Relaxed point defects in InLiZn3S5 (P1)

Each is one defect in a periodic cell, named by the atoms that it adds and removes. Nearby atoms may have rearranged, and its site needn't be the most stable one. Unless it was free, the lattice is the bulk crystal's, which may come from another functional.

P in place of one S atom (In5Li5PS24Zn15, charge +1), loosely relaxed in r2SCAN+rVV10:
50
Lattice="7.8229 6.5826 0.0159 -2.2423 3.7908 9.2439 7.8456 -4.7172 4.6131" pbc="T T T"
S 5.117 4.176 1.296
Zn 3.31 -0.644 1.811
P 6.344 5.903 1.956
S 5.518 0.193 2.17
Zn 5.714 2.432 2.818
S 7.904 3.049 2.974
Zn 6.714 -1.159 3.737
Zn 7.741 5.228 3.737
S 2.078 -0.438 3.779
S 8.966 -0.578 3.901
In 2.217 1.865 4.577
In 8.94 1.725 4.695
S 4.531 2.675 4.794
S 11.143 2.773 4.809
Li 11.108 5.031 5.511
Li 10.185 -1.705 5.557
Li 4.486 4.943 5.585
S 5.567 -0.898 5.722
S 6.756 5.566 5.769
Zn 6.811 7.773 6.332
Zn 5.521 1.326 6.401
Zn 12.039 1.856 6.615
S 1.1 2.117 6.765
S 7.732 2.075 6.821
Zn 1.061 4.4 7.421
Zn 7.816 4.382 7.41
Zn 6.686 -1.681 7.478
S 8.932 -1.375 7.552
S 9.991 5.18 7.604
S 3.249 5.184 7.651
Zn 3.499 7.378 8.317
S 5.711 7.945 8.333
Zn 2.206 0.788 8.383
Zn 8.85 0.807 8.446
S 4.443 1.423 8.458
S 11.051 1.491 8.601
In 4.484 3.755 9.235
In 5.547 10.252 9.198
In 11.124 3.848 9.306
S 0.036 4.532 9.5
S 6.81 4.489 9.498
S 13.518 4.469 9.46
Li 6.787 6.775 10.118
Li 5.596 0.201 10.169
S 8.986 7.544 10.421
S 7.814 0.932 10.459
Zn 7.818 3.134 11.085
S 10.004 3.998 11.509
Zn 10.05 6.31 12.032
S 4.41 0.451 12.202

P in place of one S atom (In5Li5PS24Zn15, charge +3), loosely relaxed in r2SCAN+rVV10:
50
Lattice="7.8229 6.5826 0.0159 -2.2423 3.7908 9.2439 7.8456 -4.7172 4.6131" pbc="T T T"
S 4.527 3.765 1.155
Zn 3.612 -0.644 1.539
S 5.654 0.191 2.178
P 8.092 6.875 2.599
Zn 5.547 2.45 2.725
S 7.694 3.336 2.93
S 2.112 -0.443 3.435
Zn 6.732 -1.156 3.792
S 8.93 -0.479 3.953
Zn 7.349 5.231 4.096
In 8.893 1.895 4.514
In 2.277 1.775 4.684
S 4.494 2.693 4.778
S 11.222 2.656 4.802
Li 10.191 -1.795 5.453
Li 4.395 4.924 5.523
Li 11.125 4.848 5.55
S 5.459 -0.798 5.693
S 6.554 5.661 6.06
Zn 11.764 1.099 6.318
Zn 5.482 1.392 6.435
Zn 6.681 7.897 6.515
S 7.709 2.154 6.715
S 1.071 2.073 6.762
Zn 1.282 4.407 7.207
S 8.555 -2.321 7.332
Zn 6.335 -1.631 7.532
Zn 7.794 4.414 7.529
S 9.972 5.178 7.543
S 3.386 5.219 7.568
Zn 2.242 0.763 8.38
Zn 3.357 7.397 8.361
Zn 8.841 1.308 8.478
S 11.102 1.44 8.462
S 4.453 1.457 8.484
S 5.583 8.028 8.538
In -1.95 3.75 9.209
In 4.541 3.811 9.199
In 11.109 3.824 9.241
S 0.359 4.543 9.282
S 6.842 4.527 9.608
S 13.421 4.551 9.595
Li 6.805 6.84 10.178
Li 5.519 0.291 10.274
S 7.814 0.906 10.392
S 9.051 7.505 10.423
Zn 7.799 3.105 11.163
S 9.992 3.959 11.437
Zn 10.118 6.241 12.008
S 4.448 0.419 12.409

P in place of one S atom (In5Li5PS24Zn15, atomic moments summing to 0.6 μB), relaxed in r2SCAN+rVV10:
50
Lattice="7.8229 6.5826 0.0159 -2.2423 3.7908 9.2439 7.8456 -4.7172 4.6131" pbc="T T T"
S 4.506 3.803 1.184
Zn 3.337 -0.615 1.805
S 5.543 0.217 2.167
P 6.612 6.763 2.217
Zn 5.581 2.519 2.756
S 7.754 3.31 2.963
Zn 6.682 -1.15 3.74
Zn 7.812 5.523 3.786
S 2.249 -0.475 3.867
S 8.911 -0.473 3.852
In 2.235 1.862 4.594
In 8.919 1.873 4.581
In 15.641 1.869 4.649
S 4.56 2.628 4.85
S 11.231 2.626 4.83
Li 10.114 -1.681 5.525
Li 4.521 4.926 5.532
Li 11.225 4.892 5.561
S 5.637 -0.957 5.784
S 6.759 5.637 5.835
Zn 5.57 1.263 6.437
Zn 12.286 1.32 6.441
Zn 6.697 7.839 6.472
S 1.071 2.096 6.785
S 7.762 2.084 6.788
Zn 6.683 -2.185 7.411
Zn 1.109 4.396 7.389
Zn 7.825 4.384 7.425
S 8.885 -1.45 7.571
S 3.296 5.176 7.58
S 10.011 5.151 7.603
Zn 2.204 0.763 8.387
Zn 8.897 0.752 8.386
Zn 3.329 7.36 8.404
S 4.44 1.426 8.466
S 11.12 1.398 8.479
S 5.552 8.031 8.475
In 11.166 3.73 9.242
In 4.472 3.771 9.218
S 0.093 4.542 9.461
S 6.796 4.52 9.503
S 13.497 4.492 9.505
Li 5.631 0.224 10.149
Li 6.735 6.828 10.16
S 7.863 0.942 10.417
S 8.972 7.553 10.423
Zn 7.822 3.141 11.078
S 10.012 3.978 11.433
Zn 10.061 6.295 12.011
S 4.423 0.469 12.168

P in place of one S atom (In5Li5PS24Zn15, charge +2, atomic moments summing to 0.5 μB), relaxed in r2SCAN+rVV10:
50
Lattice="7.8229 6.5826 0.0159 -2.2423 3.7908 9.2439 7.8456 -4.7172 4.6131" pbc="T T T"
S 4.576 3.774 1.218
Zn 3.204 -0.506 1.946
S 5.488 0.058 2.15
S 6.676 6.838 2.197
Zn 5.107 2.232 2.71
P 8.687 3.554 2.737
Zn 7.938 5.654 3.735
Zn 6.656 -1.198 3.829
S 8.879 -0.542 3.844
S 2.295 -0.264 4.054
In 9.057 1.78 4.557
In 2.196 2.102 4.653
S 4.604 2.68 4.87
S 11.32 2.567 5.122
Li 10.138 -1.643 5.53
Li 4.541 4.958 5.564
Li 11.163 4.87 5.677
S 6.788 5.634 5.729
S 5.567 -0.952 5.81
Zn 5.63 1.238 6.406
Zn 6.604 7.837 6.372
Zn 12.351 1.204 6.66
S 7.797 2.061 6.703
S 0.991 2.154 6.851
Zn 7.72 4.282 7.33
Zn 6.701 -2.17 7.375
Zn 1.057 4.477 7.441
S 8.881 -1.368 7.549
S 3.255 5.179 7.569
S 9.876 5.166 7.732
Zn 2.491 0.77 7.838
Zn 8.891 0.799 8.39
Zn 3.314 7.343 8.393
S 4.507 1.447 8.473
S 5.542 8.008 8.453
S 11.119 1.428 8.597
Li 7.409 6.681 9.077
In 4.431 3.81 9.19
In 11.172 3.769 9.321
S 0.025 4.547 9.52
S 6.764 4.468 9.461
S 13.49 4.54 9.47
Li 5.606 0.202 10.193
S 7.825 0.931 10.413
Zn 7.78 3.11 11.072
S 8.355 7.522 11.096
S 9.954 3.984 11.489
S 4.316 0.447 12.177
Zn 10.01 6.179 12.303
In 13.372 5.637 13.823

P in place of one S atom (In10Li10PS49Zn30, charge -1), relaxed in r2SCAN+rVV10:
100
Lattice="-13.4317 0.024 -0.0056 -6.6932 -11.2878 4.5943 -1.1125 -0.9144 13.8542" pbc="T T T"
S -10.023 -2.799 1.153
S -3.312 -2.819 1.16
Zn -10.083 -0.606 1.819
Zn -3.368 -0.625 1.821
Zn -8.964 -4.072 2.753
Zn -15.646 -4.039 2.761
S -13.46 -3.292 2.919
S -6.772 -3.303 2.934
Zn -14.552 -7.691 3.762
Zn -7.862 -7.704 3.756
S -12.327 -7.031 3.819
S -5.627 -7.048 3.834
Zn -13.466 -1.131 3.764
Zn -6.741 -1.121 3.756
S -11.226 -0.442 3.846
S -4.501 -0.476 3.856
In -5.587 -4.702 4.577
In -12.356 -4.685 4.679
S -17.805 -10.53 4.822
S -11.08 -10.535 4.831
S -3.273 -3.971 4.835
S -9.973 -3.949 4.817
Li -17.877 -8.243 5.511
Li -11.154 -8.236 5.512
Li -10.034 -1.671 5.529
Li -3.284 -1.685 5.53
S -15.655 -7.525 5.763
S -8.913 -7.508 5.78
S -7.794 -0.917 5.786
S -1.068 -0.896 5.796
Zn -15.598 -5.298 6.43
Zn -8.977 -5.296 6.418
S -14.576 -11.063 6.762
S -7.865 -11.077 6.767
P -13.502 -4.465 6.831
S -6.763 -4.481 6.769
Zn -14.539 -8.747 7.347
Zn -13.435 -2.232 7.348
Zn -7.837 -8.778 7.363
Zn -6.711 -2.184 7.374
S -12.348 -8.013 7.575
S -5.651 -8.008 7.571
S -11.246 -1.367 7.576
S -4.518 -1.429 7.571
Zn -12.353 -5.765 8.324
Zn -5.632 -5.811 8.377
S -10.064 -5.164 8.475
S -3.413 -5.173 8.456
In -17.882 -9.392 9.186
In -11.173 -9.419 9.19
In -10.073 -2.816 9.17
In -3.316 -2.842 9.197
S -15.557 -8.634 9.45
S -8.853 -8.638 9.454
S -14.456 -1.999 9.485
S -7.742 -2.048 9.459
Li -15.597 -6.331 10.116
Li -8.893 -6.36 10.152
S -13.358 -5.622 10.418
S -6.671 -5.619 10.415
Zn -14.533 -10.004 11.032
Zn -7.815 -10.003 11.031
Zn -13.437 -3.415 11.021
Zn -6.714 -3.413 11.04
S -19.046 -9.15 11.384
S -12.33 -9.184 11.395
S -11.231 -2.58 11.382
S -4.514 -2.596 11.393
Zn -12.296 -6.88 11.993
Zn -5.572 -6.878 11.989
S -16.816 -6.092 12.176
S -10.106 -6.107 12.194
Zn -17.904 -10.49 12.983
Zn -11.189 -10.533 12.976
Zn -10.09 -3.907 12.976
Zn -3.37 -3.925 12.988
S -15.668 -9.824 13.067
S -8.959 -9.845 13.066
S -14.566 -3.251 13.07
S -7.853 -3.249 13.073
In -15.639 -7.488 13.826
In -8.923 -7.511 13.825
In -14.549 -0.919 13.828
In -7.827 -0.911 13.829
S -6.596 -6.752 14.081
S -13.31 -6.748 14.081
Li -14.482 -11.05 14.742
Li -13.365 -4.457 14.748
Li -7.771 -11.04 14.76
Li -6.657 -4.46 14.753
S -18.964 -10.292 15.01
S -12.243 -10.323 15.001
Zn -12.312 -8.125 15.67
Zn -5.575 -8.12 15.672
S -16.815 -7.265 16.012
S -10.108 -7.291 16.005
Zn -17.887 -11.576 16.587
Zn -11.175 -11.589 16.593
S -15.702 -10.801 16.787
S -8.992 -10.808 16.804
